Relaxed structures from a DFT study of Mo substituting for Al at the (101)[010] symmetric tilt grain boundary in θ-CuAl2

They can include metastable forms and reference structures, such as a clean host or a free molecule. Learned potentials proposed many of the starting structures, and made any amorphous part.

A periodic cell (Al111Cu56Mo), relaxed in r2SCAN with the first 28 atoms held:
168
Lattice="9.0021 -3.8423 0 6.0014 7.6847 0 0 0 26.5595" pbc="T T T"
Cu 6.043 -1.487 0
Al 4.078 0.1 0
Al 10.079 0.101 0
Al 1.006 0.968 0
Al 7.007 0.969 0
Cu 3.042 2.355 0
Cu 9.043 2.356 0
Al 7.079 3.943 0
Al 13.08 3.943 0
Al 4.006 4.811 0
Al 10.007 4.811 0
Cu 6.042 6.198 0
Al 8.067 -1.391 1.569
Al 5.066 2.451 1.569
Al 11.068 2.452 1.569
Al 8.067 6.294 1.569
Cu 8.968 -3.787 1.955
Cu 5.968 0.055 1.955
Cu 11.969 0.055 1.955
Cu 8.968 3.897 1.955
Cu 8.968 -3.787 24.604
Cu 5.968 0.055 24.604
Cu 11.969 0.055 24.604
Cu 8.968 3.897 24.604
Al 8.067 -1.391 24.991
Al 5.066 2.451 24.991
Al 11.068 2.452 24.991
Al 8.067 6.294 24.991
Al 2.099 1.59 2.368
Al 8.102 1.587 2.363
Al 5.101 5.431 2.363
Al 11.103 5.432 2.361
Al 3.966 0.084 3.497
Al 9.966 0.084 3.505
Al 6.967 3.923 3.492
Al 12.969 3.927 3.502
Cu 9.002 -2.248 3.811
Cu 6.004 1.588 3.806
Cu 11.999 1.592 3.807
Cu 9.003 5.431 3.803
Al 6.964 -0.753 4.172
Al 3.955 3.079 4.171
Al 9.955 3.085 4.172
Al 6.956 6.927 4.169
Al 5.046 5.434 5.346
Al 2.042 1.59 5.358
Al 8.051 1.592 5.368
Al 11.05 5.438 5.354
Cu 3.001 -0.765 5.684
Cu 9.006 -0.751 5.704
Cu 6.008 3.083 5.682
Cu 11.996 3.091 5.688
Al 8.04 -3.089 6.032
Al 5.054 0.738 6.024
Al 11.042 0.755 6.042
Al 8.053 4.581 6.027
Al 6.967 -0.754 7.243
Al 3.962 3.086 7.194
Al 9.955 3.086 7.243
Al 6.956 6.937 7.2
Cu 3.01 0.746 7.546
Cu 6.013 4.586 7.549
Cu 8.999 0.75 7.587
Cu 11.999 4.593 7.561
Al 3.956 -1.607 7.9
Al 9.967 -1.592 7.927
Al 6.957 2.234 7.907
Al 12.979 2.258 7.873
Al 8.056 -3.087 9.093
Al 5.053 0.734 9.075
Al 11.072 0.774 9.079
Al 8.042 4.569 9.113
Cu 6.007 -1.603 9.447
Cu 3.01 2.257 9.424
Cu 6.016 6.089 9.42
Cu 9.006 2.213 9.489
Al 2.027 -0.101 9.714
Al 5.058 3.751 9.716
Al 8.091 -0.149 9.811
Al 11.02 3.765 9.761
Al 3.882 -1.612 10.903
Al 6.88 2.215 10.905
Al 12.916 2.269 10.861
Al 9.988 -1.624 11.05
Cu 3.088 3.848 11.24
Cu 6.036 -0.1 11.324
Cu 9.028 3.744 11.337
Cu 6.013 7.588 11.29
Al 3.9 1.256 11.582
Al 6.952 -2.488 11.677
Al 6.921 5.212 11.695
Al 9.927 1.27 11.77
Cu 8.939 -2.446 13.283
Al 5.084 -1.128 13.282
Al 7.937 -0.181 13.3
Al 1.934 -0.112 13.283
Cu 5.885 1.426 13.284
Cu 11.968 1.452 13.283
Mo 2.437 2.497 13.282
Al 7.951 2.829 13.281
Al 14.004 2.828 13.282
Al 4.928 3.732 13.269
Al 10.902 3.683 13.3
Cu 8.944 5.306 13.284
Al 9.927 1.265 14.8
Al 6.947 -2.5 14.892
Al 6.921 5.21 14.874
Al 3.887 1.24 14.98
Cu 6.033 -0.098 15.247
Cu 9.022 3.744 15.231
Cu 3.094 3.847 15.318
Cu 6.01 7.587 15.276
Al 9.987 -1.626 15.512
Al 3.879 -1.611 15.66
Al 6.886 2.217 15.658
Al 12.912 2.273 15.699
Al 8.096 -0.151 16.75
Al 2.025 -0.102 16.845
Al 5.058 3.757 16.847
Al 11.019 3.768 16.799
Cu 6.006 -1.604 17.118
Cu 9.008 2.213 17.076
Cu 3.012 2.258 17.135
Cu 6.014 6.091 17.146
Al 8.056 -3.085 17.474
Al 5.05 0.734 17.488
Al 11.071 0.772 17.481
Al 8.038 4.569 17.453
Al 9.971 -1.591 18.637
Al 3.957 -1.606 18.666
Al 6.962 2.239 18.659
Al 12.979 2.26 18.691
Cu 3.008 0.746 19.01
Cu 8.999 0.75 18.978
Cu 6.012 4.587 19.015
Cu 11.999 4.593 19.003
Al 6.973 -0.758 19.322
Al 9.956 3.086 19.321
Al 3.962 3.087 19.367
Al 6.955 6.942 19.361
Al 8.039 -3.09 20.532
Al 5.049 0.738 20.535
Al 11.043 0.753 20.522
Al 8.051 4.584 20.533
Cu 3.001 -0.761 20.879
Cu 9.007 -0.751 20.86
Cu 6.007 3.085 20.882
Cu 11.995 3.092 20.874
Al 2.04 1.591 21.197
Al 8.051 1.592 21.194
Al 5.042 5.434 21.214
Al 11.049 5.439 21.21
Al 6.967 -0.754 22.391
Al 3.957 3.085 22.389
Al 9.96 3.089 22.394
Al 6.957 6.93 22.39
Cu 9.003 -2.247 22.751
Cu 6.003 1.587 22.753
Cu 11.998 1.591 22.754
Cu 9.001 5.432 22.758
Al 3.964 0.081 23.068
Al 9.963 0.085 23.063
Al 6.964 3.924 23.071
Al 12.97 3.925 23.061
Al 2.097 1.589 24.196
Al 8.103 1.585 24.198
Al 5.096 5.432 24.199
Al 11.107 5.426 24.199

A slab (Al111Cu56Mo), relaxed in r2SCAN with the first 28 atoms held:
168
Lattice="9.0021 -3.8423 0 6.0014 7.6847 0 0 0 38.04" pbc="T T F"
Cu 5.957 0.001 16.125
Cu 11.958 0.001 16.125
Cu 8.958 3.843 16.125
Cu 14.96 3.843 16.125
Al 8.061 -1.443 16.526
Al 5.061 2.399 16.526
Al 11.062 2.399 16.526
Al 8.061 6.241 16.526
Cu 6.03 -1.553 18.077
Al 4.078 0.04 18.078
Al 10.079 0.041 18.078
Al 1.004 0.894 18.084
Al 7.005 0.895 18.084
Cu 3.03 2.289 18.077
Cu 9.031 2.29 18.077
Al 7.079 3.883 18.078
Al 13.08 3.883 18.078
Al 4.005 4.737 18.084
Al 10.006 4.737 18.084
Cu 6.03 6.132 18.077
Al 8.042 -1.456 19.645
Al 5.041 2.386 19.645
Al 11.043 2.386 19.645
Al 8.042 6.228 19.645
Cu 5.951 -0.002 20.035
Cu 11.953 -0.001 20.035
Cu 8.952 3.841 20.035
Cu 14.954 3.84 20.035
Al 7.319 -2.093 6.495
Al 4.313 1.745 6.498
Al 10.318 1.746 6.496
Al 7.313 5.588 6.497
Cu 5.97 -0.024 6.762
Cu 11.972 -0.024 6.76
Cu 8.97 3.818 6.762
Cu 14.972 3.819 6.76
Al 3.991 -1.567 7.146
Al 9.995 -1.565 7.14
Al 6.99 2.276 7.146
Al 12.995 2.276 7.144
Al 2.009 -0.076 8.303
Al 8.013 -0.078 8.304
Al 5.01 3.766 8.303
Al 11.013 3.765 8.304
Cu 5.998 -1.618 8.652
Cu 2.996 2.225 8.652
Cu 8.998 2.224 8.651
Cu 5.997 6.067 8.653
Al 8.016 -3.142 9.004
Al 5.015 0.701 9.006
Al 11.018 0.7 9.006
Al 8.016 4.543 9.006
Al 3.955 -1.641 10.179
Al 9.957 -1.641 10.178
Al 6.955 2.201 10.179
Al 12.957 2.202 10.178
Cu 2.979 0.693 10.528
Cu 8.981 0.693 10.527
Cu 5.98 4.536 10.528
Cu 11.982 4.536 10.528
Al 6.945 -0.8 10.855
Al 3.945 3.042 10.853
Al 9.946 3.041 10.854
Al 6.944 6.885 10.854
Al 8.027 -3.154 12.045
Al 5.026 0.689 12.044
Al 11.028 0.688 12.043
Al 8.028 4.53 12.044
Cu 2.982 -0.81 12.396
Cu 8.984 -0.81 12.395
Cu 5.983 3.033 12.396
Cu 11.984 3.032 12.396
Al 2.025 1.54 12.722
Al 8.026 1.539 12.719
Al 5.025 5.382 12.72
Al 11.027 5.382 12.72
Al 6.939 -0.812 13.908
Al 3.939 3.029 13.91
Al 9.941 3.029 13.909
Al 6.939 6.873 13.909
Cu 8.981 -2.308 14.27
Cu 5.981 1.535 14.27
Cu 11.983 1.533 14.269
Cu 8.982 5.377 14.27
Al 3.948 0.023 14.591
Al 9.95 0.022 14.591
Al 6.95 3.865 14.59
Al 12.949 3.864 14.59
Al 2.08 1.533 15.719
Al 8.082 1.534 15.719
Al 5.082 5.376 15.719
Al 11.084 5.375 15.72
Al 2.07 1.534 20.447
Al 5.076 5.377 20.449
Al 8.084 1.529 20.452
Al 11.084 5.372 20.453
Al 3.945 0.023 21.558
Al 9.944 0.019 21.589
Al 6.943 3.871 21.567
Al 12.948 3.861 21.591
Cu 8.975 -2.314 21.907
Cu 5.978 1.537 21.884
Cu 11.979 1.529 21.902
Cu 8.981 5.368 21.886
Al 9.946 3.025 22.247
Al 6.943 6.873 22.249
Al 6.936 -0.813 22.254
Al 3.929 3.024 22.251
Al 2.03 1.529 23.441
Al 8.025 1.537 23.412
Al 5.028 5.38 23.438
Al 11.034 5.362 23.444
Cu 2.987 -0.823 23.749
Cu 8.981 -0.831 23.801
Cu 5.982 3.035 23.761
Cu 11.986 3.015 23.797
Al 8.045 -3.174 24.142
Al 5.027 0.682 24.083
Al 11.015 0.677 24.131
Al 8.039 4.525 24.118
Al 6.899 -0.802 25.288
Al 3.965 3.015 25.285
Al 9.942 3.035 25.315
Al 6.976 6.846 25.314
Cu 2.995 0.671 25.612
Cu 8.949 0.707 25.613
Cu 5.983 4.535 25.623
Cu 12.001 4.518 25.663
Al 3.911 -1.66 25.977
Al 9.953 -1.673 26.012
Al 6.937 2.193 25.979
Al 12.925 2.162 26.022
Al 5.023 0.705 27.146
Al 8.046 -3.135 27.208
Al 10.969 0.652 27.193
Al 8.01 4.539 27.178
Cu 5.925 -1.649 27.495
Cu 3.04 2.213 27.452
Cu 8.968 2.205 27.49
Cu 5.976 6.01 27.502
Al 7.926 -0.11 27.821
Al 5.054 3.674 27.835
Al 1.925 -0.042 27.851
Al 11.004 3.691 27.859
Mo 9.802 -1.558 28.833
Al 3.862 -1.636 28.993
Al 6.947 2.183 29.03
Al 12.953 2.165 29.055
Cu 5.873 -0.122 29.366
Cu 3.026 3.738 29.35
Cu 8.981 3.683 29.381
Cu 5.906 7.504 29.397
Al 6.976 -2.412 29.697
Al 9.951 1.333 29.709
Al 3.852 1.418 29.709
Al 6.933 5.232 29.738
Al 7.964 -0.121 30.841
Al 1.891 -0.025 30.868
Al 4.975 3.742 30.911
Al 10.969 3.764 30.898
Cu 5.99 1.435 31.245
Cu 8.982 5.302 31.249
Cu 8.909 -2.416 31.289
Cu 11.967 1.434 31.3
Al 10.708 -0.767 31.379
Al 4.588 -0.596 31.522
Al 7.637 3.225 31.544
Al 13.615 3.233 31.584

A slab (Al111Cu56Mo), relaxed in r2SCAN with the first 28 atoms held:
168
Lattice="9.0021 -3.8423 0 6.0014 7.6847 0 0 0 38.04" pbc="T T F"
Cu 5.957 0.001 16.125
Cu 11.958 0.001 16.125
Cu 8.958 3.843 16.125
Cu 14.96 3.843 16.125
Al 8.061 -1.443 16.526
Al 5.061 2.399 16.526
Al 11.062 2.399 16.526
Al 8.061 6.241 16.526
Cu 6.03 -1.553 18.077
Al 4.078 0.04 18.078
Al 10.079 0.041 18.078
Al 1.004 0.894 18.084
Al 7.005 0.895 18.084
Cu 3.03 2.289 18.077
Cu 9.031 2.29 18.077
Al 7.079 3.883 18.078
Al 13.08 3.883 18.078
Al 4.005 4.737 18.084
Al 10.006 4.737 18.084
Cu 6.03 6.132 18.077
Al 8.042 -1.456 19.645
Al 5.041 2.386 19.645
Al 11.043 2.386 19.645
Al 8.042 6.228 19.645
Cu 5.951 -0.002 20.035
Cu 11.953 -0.001 20.035
Cu 8.952 3.841 20.035
Cu 14.954 3.84 20.035
Al 7.308 -2.103 6.497
Al 4.314 1.746 6.496
Al 10.312 1.743 6.495
Al 7.315 5.588 6.497
Cu 5.967 -0.027 6.761
Cu 11.968 -0.026 6.759
Cu 8.968 3.816 6.76
Cu 14.97 3.817 6.759
Al 3.99 -1.57 7.143
Al 9.99 -1.569 7.141
Al 6.99 2.273 7.144
Al 12.991 2.275 7.142
Al 2.008 -0.079 8.302
Al 8.01 -0.08 8.302
Al 5.008 3.764 8.302
Al 11.01 3.762 8.303
Cu 5.995 -1.62 8.653
Cu 2.994 2.223 8.65
Cu 8.995 2.222 8.652
Cu 5.995 6.065 8.651
Al 8.013 -3.145 9.005
Al 5.013 0.699 9.005
Al 11.014 0.698 9.004
Al 8.013 4.541 9.005
Al 3.953 -1.643 10.179
Al 9.955 -1.644 10.177
Al 6.953 2.199 10.179
Al 12.954 2.198 10.178
Cu 2.977 0.692 10.527
Cu 8.979 0.691 10.527
Cu 5.978 4.534 10.527
Cu 11.979 4.533 10.528
Al 6.943 -0.803 10.854
Al 3.942 3.04 10.853
Al 9.944 3.039 10.853
Al 6.942 6.882 10.853
Al 8.026 -3.157 12.044
Al 5.024 0.688 12.044
Al 11.027 0.687 12.043
Al 8.026 4.53 12.043
Cu 2.98 -0.811 12.395
Cu 8.983 -0.812 12.395
Cu 5.982 3.032 12.396
Cu 11.983 3.031 12.396
Al 2.025 1.539 12.72
Al 8.026 1.538 12.72
Al 5.024 5.38 12.719
Al 11.024 5.379 12.72
Al 6.938 -0.814 13.908
Al 3.939 3.028 13.911
Al 9.939 3.028 13.91
Al 6.937 6.871 13.909
Cu 8.982 -2.31 14.268
Cu 5.982 1.533 14.269
Cu 11.982 1.532 14.269
Cu 8.981 5.376 14.27
Al 3.947 0.023 14.589
Al 9.948 0.021 14.591
Al 6.947 3.865 14.592
Al 12.951 3.862 14.59
Al 2.08 1.533 15.72
Al 8.083 1.533 15.719
Al 5.08 5.376 15.72
Al 11.084 5.375 15.718
Al 2.078 1.533 20.445
Al 8.079 1.533 20.451
Al 5.082 5.374 20.453
Al 11.08 5.376 20.453
Al 3.944 0.029 21.578
Al 9.951 0.025 21.569
Al 6.945 3.868 21.579
Al 12.947 3.868 21.582
Cu 8.986 -2.315 21.894
Cu 5.975 1.532 21.892
Cu 11.987 1.532 21.897
Cu 8.983 5.379 21.903
Al 6.941 -0.817 22.245
Al 3.939 3.029 22.248
Al 9.948 3.033 22.248
Al 6.945 6.875 22.251
Al 2.04 1.537 23.448
Al 8.03 1.529 23.415
Al 5.031 5.379 23.444
Al 11.041 5.37 23.441
Cu 2.983 -0.808 23.787
Cu 8.995 -0.82 23.764
Cu 5.974 3.027 23.778
Cu 11.991 3.015 23.785
Al 8.036 -3.16 24.115
Al 5.04 0.677 24.132
Al 11.049 0.667 24.11
Al 8.007 4.54 24.12
Al 6.956 -0.824 25.291
Al 3.934 3.013 25.345
Al 9.942 3.044 25.282
Al 6.939 6.869 25.337
Cu 9.016 0.703 25.601
Cu 5.936 4.538 25.646
Cu 12.006 4.51 25.645
Cu 2.99 0.681 25.664
Al 3.984 -1.654 25.99
Al 9.976 -1.634 25.999
Al 6.936 2.189 25.952
Al 12.843 2.114 26.058
Al 8.001 4.58 27.114
Al 8.046 -3.176 27.186
Al 5.061 0.663 27.193
Cu 8.956 2.253 27.435
Cu 6.045 -1.685 27.527
Al 10.851 0.668 27.48
Cu 5.954 6.014 27.526
Cu 2.988 2.153 27.559
Al 8.053 -0.125 27.746
Al 11.025 3.671 27.844
Al 2.026 -0.183 27.882
Al 4.976 3.67 27.877
Al 9.863 -1.668 29.031
Al 4.026 -1.61 29.032
Al 12.892 2.088 29.044
Al 6.967 2.235 28.974
Cu 8.969 3.78 29.262
Cu 6.178 -0.171 29.397
Cu 5.967 7.492 29.418
Cu 2.945 3.595 29.509
Al 4.132 1.393 29.75
Al 6.78 -2.699 29.834
Al 7.009 5.253 29.778
Mo 9.242 0.969 29.908
Al 10.792 3.302 30.827
Al 2.087 -0.028 30.889
Al 5.084 3.723 30.965
Cu 9.14 5.305 31.24
Cu 11.9 1.213 31.347
Cu 6.226 1.439 31.261
Cu 8.904 -2.682 31.394
Al 7.717 -0.546 31.425
Al 7.986 3.106 31.474
Al 10.463 -0.816 31.554
Al 4.846 -0.659 31.55
Al 13.673 2.856 31.564

A slab (Al111Cu56Mo), relaxed in r2SCAN with the first 28 atoms held:
168
Lattice="9.0021 -3.8423 0 6.0014 7.6847 0 0 0 38.04" pbc="T T F"
Cu 5.957 0.001 16.125
Cu 11.958 0.001 16.125
Cu 8.958 3.843 16.125
Cu 14.96 3.843 16.125
Al 8.061 -1.443 16.526
Al 5.061 2.399 16.526
Al 11.062 2.399 16.526
Al 8.061 6.241 16.526
Cu 6.03 -1.553 18.077
Al 4.078 0.04 18.078
Al 10.079 0.041 18.078
Al 1.004 0.894 18.084
Al 7.005 0.895 18.084
Cu 3.03 2.289 18.077
Cu 9.031 2.29 18.077
Al 7.079 3.883 18.078
Al 13.08 3.883 18.078
Al 4.005 4.737 18.084
Al 10.006 4.737 18.084
Cu 6.03 6.132 18.077
Al 8.042 -1.456 19.645
Al 5.041 2.386 19.645
Al 11.043 2.386 19.645
Al 8.042 6.228 19.645
Cu 5.951 -0.002 20.035
Cu 11.953 -0.001 20.035
Cu 8.952 3.841 20.035
Cu 14.954 3.84 20.035
Al 7.501 -1.768 6.42
Al 9.714 1.081 6.541
Al 3.439 1.188 6.542
Al 6.992 5.235 6.551
Cu 5.692 0.019 6.726
Cu 8.927 3.694 6.745
Cu 6.01 7.615 6.683
Cu 2.988 3.782 6.827
Al 6.901 2.237 7.039
Al 13.093 2.151 7.069
Al 9.802 6.041 7.159
Mo 9.87 -1.491 7.495
Al 11.062 3.659 8.158
Al 5.064 3.733 8.343
Al 1.898 -0.04 8.414
Al 7.841 -0.005 8.352
Cu 5.917 -1.643 8.542
Cu 8.981 2.254 8.677
Cu 6.019 6.071 8.722
Al 8.032 -3.123 8.847
Cu 3.101 2.251 8.792
Al 5.035 0.729 9.013
Al 11.018 0.687 9.019
Al 8.019 4.553 9.035
Al 12.974 2.187 10.126
Al 9.957 -1.686 10.197
Al 3.946 -1.637 10.17
Al 6.954 2.208 10.183
Cu 12.025 4.542 10.432
Cu 8.959 0.704 10.542
Cu 3.014 0.684 10.6
Cu 6.015 4.543 10.583
Al 6.9 -0.798 10.844
Al 9.993 3.047 10.805
Al 3.996 3.038 10.924
Al 6.988 6.861 10.917
Al 8.036 -3.151 12.02
Al 11.017 0.691 12.029
Al 5.055 0.676 12.081
Al 8.075 4.51 12.06
Cu 12.007 3.03 12.341
Cu 3.018 -0.829 12.435
Cu 8.984 -0.821 12.373
Cu 6.007 3.025 12.424
Al 2.035 1.53 12.748
Al 8.033 1.535 12.747
Al 5.032 5.387 12.72
Al 11.047 5.354 12.687
Al 6.941 -0.815 13.905
Al 3.946 3.03 13.922
Al 9.963 3.031 13.899
Al 6.959 6.869 13.919
Cu 8.98 -2.31 14.262
Cu 5.989 1.538 14.29
Cu 11.987 1.537 14.254
Cu 8.999 5.364 14.287
Al 3.958 0.015 14.616
Al 9.954 0.022 14.569
Al 6.954 3.87 14.608
Al 12.951 3.865 14.564
Al 2.08 1.535 15.721
Al 8.096 1.527 15.72
Al 5.077 5.38 15.716
Al 11.099 5.365 15.722
Al 2.076 1.537 20.45
Al 8.078 1.535 20.45
Al 11.079 5.377 20.448
Al 5.078 5.377 20.452
Al 3.945 0.032 21.574
Al 9.947 0.031 21.577
Al 6.946 3.872 21.575
Al 12.946 3.874 21.577
Cu 8.981 -2.307 21.894
Cu 5.983 1.535 21.893
Cu 11.983 1.534 21.895
Cu 8.981 5.378 21.893
Al 6.943 -0.81 22.249
Al 3.942 3.03 22.248
Al 9.945 3.032 22.247
Al 6.941 6.875 22.25
Al 2.035 1.536 23.434
Al 8.037 1.535 23.435
Al 5.034 5.376 23.434
Al 11.037 5.377 23.432
Cu 2.987 -0.811 23.774
Cu 8.989 -0.811 23.776
Cu 5.988 3.031 23.775
Cu 11.989 3.031 23.775
Al 8.037 -3.154 24.122
Al 5.035 0.689 24.121
Al 11.038 0.688 24.125
Al 8.037 4.529 24.122
Al 6.951 -0.804 25.31
Al 3.95 3.037 25.312
Al 9.952 3.037 25.313
Al 6.952 6.879 25.311
Cu 2.989 0.693 25.639
Cu 8.991 0.694 25.64
Cu 5.99 4.536 25.639
Cu 11.991 4.536 25.638
Al 3.953 -1.65 25.986
Al 9.956 -1.649 25.986
Al 6.956 2.193 25.987
Al 12.956 2.193 25.986
Al 8.042 -3.143 27.166
Al 5.041 0.7 27.166
Al 11.043 0.7 27.167
Al 8.042 4.541 27.167
Cu 6.004 -1.651 27.506
Cu 3.003 2.191 27.508
Cu 9.005 2.191 27.509
Cu 6.004 6.033 27.507
Al 2.035 -0.15 27.849
Al 8.037 -0.151 27.849
Al 5.034 3.692 27.849
Al 11.037 3.692 27.85
Al 3.976 -1.65 29.032
Al 9.978 -1.65 29.034
Al 6.976 2.192 29.033
Al 12.978 2.193 29.034
Cu 5.992 -0.121 29.371
Cu 2.99 3.723 29.373
Cu 8.992 3.722 29.374
Cu 5.992 7.564 29.371
Al 6.975 -2.425 29.732
Al 3.973 1.417 29.733
Al 9.975 1.418 29.733
Al 6.974 5.259 29.732
Al 1.994 -0.076 30.885
Al 7.996 -0.075 30.886
Al 4.995 3.767 30.885
Al 10.998 3.768 30.886
Cu 9.02 -2.374 31.267
Cu 6.018 1.468 31.267
Cu 12.02 1.47 31.268
Cu 9.019 5.311 31.267
Al 4.675 -0.601 31.53
Al 10.674 -0.595 31.533
Al 7.671 3.246 31.533
Al 13.677 3.245 31.532
